Relaxed crystal structures

ZnIn4P4S (R3m), relaxed in HSE06+D3:
{"group": "R3m", "cell": {"a": 4.078, "c": 49.604}, "sites": [["Zn", "3a", 0, 0, 0], ["In", "3a", 0, 0, 0.2001], ["In", "3a", 0, 0, 0.3969], ["In", "3a", 0, 0, 0.6015], ["In", "3a", 0, 0, 0.7985], ["P", "3a", 0, 0, 0.0465], ["P", "3a", 0, 0, 0.2513], ["P", "3a", 0, 0, 0.4481], ["P", "3a", 0, 0, 0.8497], ["S", "3a", 0, 0, 0.6516]]}
